Relaxed structures: Ni5AlSe2

In Ni5AlSe2, a fraction x of the Se atoms was replaced by S. Every composition used one cell of 16 atoms with 4 of these sites, and the atoms and the lattice relaxed.

Ni5AlSe2 (I4/mmm), relaxed in r2SCAN+rVV10 (VASP):
{"group": "I4/mmm", "cell": {"a": 3.545, "c": 18.27}, "sites": [["Al", "2b", 0, 0, 0.5], ["Ni", "2a", 0, 0, 0], ["Ni", "8g", 0, 0.5, 0.096], ["Se", "4e", 0, 0, 0.1768]]}

Ni10Al2Se3S (Amm2), relaxed in rev-vdW-DF2 (VASP):
{"group": "Amm2", "cell": {"a": 5.037, "b": 5.037, "c": 18.012}, "sites": [["Al", "2a", 0, 0, 0.5006], ["Al", "2b", 0.5, 0, 0.0006], ["Ni", "2a", 0, 0, 0.0002], ["Ni", "2b", 0.5, 0, 0.5009], ["Ni", "8f", 0.2493, 0.2494, 0.0994], ["Ni", "8f", 0.2501, 0.2499, 0.4023], ["S", "2a", 0, 0, 0.1705], ["Se", "2a", 0, 0, 0.8191], ["Se", "2b", 0.5, 0, 0.3191], ["Se", "2b", 0.5, 0, 0.6824]]}

Ni5AlSeS (Cmcm), relaxed in rev-vdW-DF2 (VASP):
{"group": "Cmcm", "cell": {"a": 5.022, "b": 17.817, "c": 5.024}, "sites": [["Al", "4c", 0, 0.25, 0.25], ["Ni", "4c", 0, 0.2507, 0.75], ["Ni", "16h", 0.2493, 0.1498, 0.5008], ["S", "4c", 0, 0.0775, 0.75], ["Se", "4c", 0, 0.4345, 0.75]]}

Ni10Al2SeS3 (Amm2), relaxed in rev-vdW-DF2 (VASP):
{"group": "Amm2", "cell": {"a": 5.015, "b": 5.015, "c": 17.544}, "sites": [["Al", "2a", 0, 0, 0.4995], ["Al", "2b", 0.5, 0, 0.9994], ["Ni", "2a", 0, 0, 0.9998], ["Ni", "2b", 0.5, 0, 0.4991], ["Ni", "8f", 0.25, 0.2499, 0.897], ["Ni", "8f", 0.2507, 0.2494, 0.6012], ["S", "2a", 0, 0, 0.8236], ["S", "2b", 0.5, 0, 0.3237], ["S", "2b", 0.5, 0, 0.675], ["Se", "2a", 0, 0, 0.187]]}

Ni5AlS2 (I4/mmm), relaxed in r2SCAN+rVV10 (VASP):
{"group": "I4/mmm", "cell": {"a": 3.511, "c": 17.319}, "sites": [["Al", "2b", 0, 0, 0.5], ["Ni", "2a", 0, 0, 0], ["Ni", "8g", 0, 0.5, 0.1032], ["S", "4e", 0, 0, 0.1775]]}

Ni5AlS2 (I4/mmm), relaxed in rev-vdW-DF2 (VASP):
{"group": "I4/mmm", "cell": {"a": 3.539, "c": 17.291}, "sites": [["Al", "2b", 0, 0, 0.5], ["Ni", "2a", 0, 0, 0], ["Ni", "8g", 0, 0.5, 0.104], ["S", "4e", 0, 0, 0.1789]]}
